Relaxed surfaces of SiMgIn2P4 (I-42m)

Miller indices refer to the conventional cell with roughly a = 5.8 Å, c = 10.9 Å. A slab's termination, or an adsorbate's site, needn't be the most stable one. Unless it was free, the lattice is the bulk crystal's, which may come from another functional.

A (110) slab (6 In, 3 Mg, 12 P and 3 Si atoms), relaxed in r2SCAN+rVV10 with the first 8 atoms held:
24
Lattice="6.8469 0 0 -1.9399 6.5664 0 0 0 24.7603" pbc="T T F"
Mg 0 0 11.269
P 0.33 2.528 11.269
Si 2.454 3.283 11.269
P 2.576 5.533 11.269
P 3.454 2.536 13.144
In 3.423 0 13.318
In -0.97 3.283 13.318
P -0.94 5.819 13.492
P -0.031 2.315 6.967
P 2.678 5.94 6.967
Mg 2.212 3.464 7.479
Si 6.495 0.263 7.617
P -0.923 5.806 9.019
In -0.958 3.255 9.164
In 1.514 6.563 9.164
P 3.474 2.521 9.424
P 0.155 2.244 15.365
P 2.799 5.782 15.365
Si -1.922 6.553 15.401
Mg 2.483 3.261 15.454
In 3.204 0.327 17.017
In 5.501 3.401 17.017
P -1.052 5.903 17.36
P 3.317 2.638 17.818

A (102) slab (12 In, 6 Mg, 24 P and 6 Si atoms), relaxed in r2SCAN+rVV10:
48
Lattice="5.7964 0 0 0 15.9598 0 0 0 24.6463" pbc="T T F"
P 1.339 4.107 6.916
P 1.544 8.282 7.106
P 1.562 11.829 7.2
P 1.128 0.01 7.296
Mg 2.589 2.051 7.625
In 2.594 6.051 7.746
In 2.611 14.051 7.849
Si 2.573 10.001 7.889
In 0.175 3.962 9.158
Mg 0.089 7.972 9.222
P 4.308 9.964 9.231
Si 0.086 0.019 9.257
P 4.542 1.835 9.265
In 0.03 11.995 9.275
P 4.536 14.15 9.434
P 4.376 5.96 9.541
P 1.391 15.875 11.125
P 1.677 7.682 11.247
In 3.014 1.886 11.322
P 1.66 4.049 11.277
Si 3.011 5.849 11.342
In 2.978 9.861 11.44
P 1.389 11.843 11.45
Mg 2.956 13.867 11.441
Mg 0.058 3.757 13.205
P 4.288 5.781 13.196
In 0.08 7.763 13.206
Si 0.113 11.775 13.305
In 0.115 15.738 13.324
P 4.576 9.942 13.399
P 4.558 13.576 13.37
P 4.289 1.749 13.521
P 1.478 11.664 15.105
P 1.638 3.474 15.213
Si 2.984 1.646 15.389
In 2.929 5.63 15.371
P 1.41 7.66 15.415
Mg 2.987 9.652 15.424
P 1.644 15.79 15.381
In 3.073 13.662 15.488
In 5.509 3.573 16.797
Si 5.471 7.623 16.758
In 5.492 11.573 16.9
Mg 5.487 15.573 17.021
P 4.026 1.654 17.35
P 4.46 5.795 17.446
P 4.442 9.342 17.54
P 4.237 13.517 17.73

A (103) slab (16 In, 8 Mg, 32 P and 8 Si atoms), relaxed in r2SCAN+rVV10:
64
Lattice="5.7964 0 0 0 20.5598 0 0 0 26.7101" pbc="T T F"
P 4.404 1.73 7.353
P 2.384 11.355 7.975
Si 5.052 20.258 7.962
P 3.866 5.879 8.227
In 5.373 3.866 8.323
P 1.394 15.931 8.257
In 2.789 13.843 8.513
Mg 2.943 17.962 8.699
P 1.325 20.032 8.752
Mg 5.218 7.854 8.941
P 4.03 10.199 9.01
In 2.742 1.508 9.299
In 0.293 11.636 9.606
P 1.504 3.649 9.905
P 4.793 13.792 10.022
Si 2.81 5.501 10.15
Si 0.278 15.636 10.177
P 1.477 7.324 10.523
P 4.64 17.369 10.517
In 0.055 19.546 10.97
In 2.958 9.359 11.183
P 4.22 0.947 11.367
Mg 5.713 2.968 11.794
P 1.424 11.231 11.839
Mg 3.12 13.178 11.915
P 4.133 5.014 11.964
P 1.524 15.177 12.027
In 3.114 17.081 12.546
In 0.018 6.837 12.586
P 1.712 19.221 12.849
P 4.512 8.949 13.139
Si 2.961 0.496 13.173
Si 0.063 10.734 13.537
P 1.614 2.28 13.571
P 4.61 12.569 13.861
In 2.916 4.393 14.124
In 0.216 14.709 14.164
P 1.235 6.215 14.746
P 4.422 16.612 14.683
Mg 0.222 18.612 14.795
P 4.322 -0.001 14.871
Mg 2.815 8.262 14.916
P 1.321 10.283 15.343
In 0.06 1.871 15.527
In 2.954 12.244 15.74
P 4.375 3.906 16.188
P 1.742 14.421 16.194
Si 3.177 16.153 16.533
Si 5.708 5.729 16.56
P 1.895 17.998 16.688
P 4.402 7.58 16.805
In 3.191 20.154 17.104
In 5.64 9.722 17.411
P 1.132 1.031 17.701
Mg 2.32 3.376 17.769
P 4.223 11.758 17.958
Mg 0.044 13.828 18.012
In 5.687 17.947 18.197
In 2.475 7.364 18.387
P 0.968 5.351 18.483
P 4.293 15.859 18.453
Si 2.154 11.532 18.748
P 5.282 20.434 18.735
P 1.505 9.499 19.357

A (211) slab (10 In, 5 Mg, 20 P and 5 Si atoms), relaxed in r2SCAN+rVV10 with the first 14 atoms held:
40
Lattice="6.8469 0 0 -0.5136 10.6683 0 0 0 26.4498" pbc="T T F"
P 4.002 10.048 11.351
In 5.363 5.275 11.585
P 2.94 6.032 11.712
Si 4.393 1.457 12.215
P 2.27 2.154 12.506
In 2.91 8.306 12.846
P 0.487 8.93 13.294
Mg 1.94 4.488 13.477
P 6.456 5.442 13.874
In 0.97 0.669 14.108
P 5.394 1.426 14.234
Si 6.333 7.519 14.738
P 4.21 8.216 15.028
In 5.363 3.7 15.369
P 4.546 0.67 7.324
P 2.769 7.415 8.044
Si 5.714 10.186 7.951
In 5.241 7.584 8.246
P 1.939 4.051 8.541
Mg 4.121 2.805 8.645
In 2.814 9.777 9.025
P 1.017 0.127 9.249
Si 2.041 5.985 9.628
P -0.094 6.748 10.038
In 1.04 2.47 10.279
P 5.418 2.872 10.792
Mg 6.381 9.145 11.002
P 2.952 4.358 15.652
Mg 3.908 10.521 16.063
P 2.139 0.935 16.437
In 2.976 6.646 16.746
P 0.504 7.573 16.778
Si 2.041 3.081 17.208
P -0.089 3.691 17.545
In 0.054 9.992 17.527
Mg 5.961 5.966 18.207
P 4.698 10.309 18.525
In 5.101 2.102 18.581
P 3.13 3.615 19.147
P 3.617 5.796 19.096
